Relaxed surfaces of KNbTe2 (R-3m)

Miller indices refer to the conventional cell with roughly a = 4.0 Å, c = 26.0 Å. A slab's termination, or an adsorbate's site, needn't be the most stable one. Unless it was free, the lattice is the bulk crystal's, which may come from another functional.

A (10-17) slab (12 K, 12 Nb and 24 Te atoms), relaxed in r2SCAN with the first 18 atoms held:
48
Lattice="8.2071 0 0 -2.0518 11.8703 0 0 0 30.725" pbc="T T F"
K 2.052 7.856 12.835
K 6.155 7.856 12.835
Te 0 5.238 13.771
Te 4.104 5.238 13.771
Nb 2.052 3.23 14.099
Nb 6.155 3.23 14.099
Te 0 1.223 14.427
Te 4.104 1.223 14.427
K 0 10.475 15.362
K 4.104 10.475 15.362
Te 2.052 7.856 16.298
Te 6.155 7.856 16.298
Nb 0 5.849 16.626
Nb 4.104 5.849 16.626
Te 2.052 3.842 16.954
Te 6.155 3.842 16.954
K 0 1.223 17.89
K 4.104 1.223 17.89
K 2.192 2.468 7.844
Te 4.468 0.191 8.387
Te 0.225 0.008 8.688
Te 2.276 8.172 9.339
Te 6.388 8.357 9.438
Nb 0.581 10.322 9.566
Nb 4.223 10.382 9.65
K 0.032 5.356 10.298
K 4.253 5.457 10.29
Nb 4.243 0.302 11.203
Te 6.053 2.621 11.173
Te 2.007 2.431 11.266
Nb 7.798 0.494 11.374
Te -0.009 10.677 12.132
Te 4.031 10.417 12.297
Te 4.177 10.533 18.427
Te 0.008 10.273 18.594
Nb 2.46 8.586 19.351
Te 0.045 6.648 19.459
Nb 6.015 8.778 19.523
Te 4.205 6.459 19.552
K 6.007 3.624 20.435
K 2.02 3.724 20.427
Nb 3.985 10.568 21.075
Nb -0.581 10.629 21.159
Te 3.872 0.723 21.287
Te 7.984 0.909 21.387
Te 1.827 9.072 22.037
Te 5.791 8.89 22.339
K -0.14 6.612 22.881
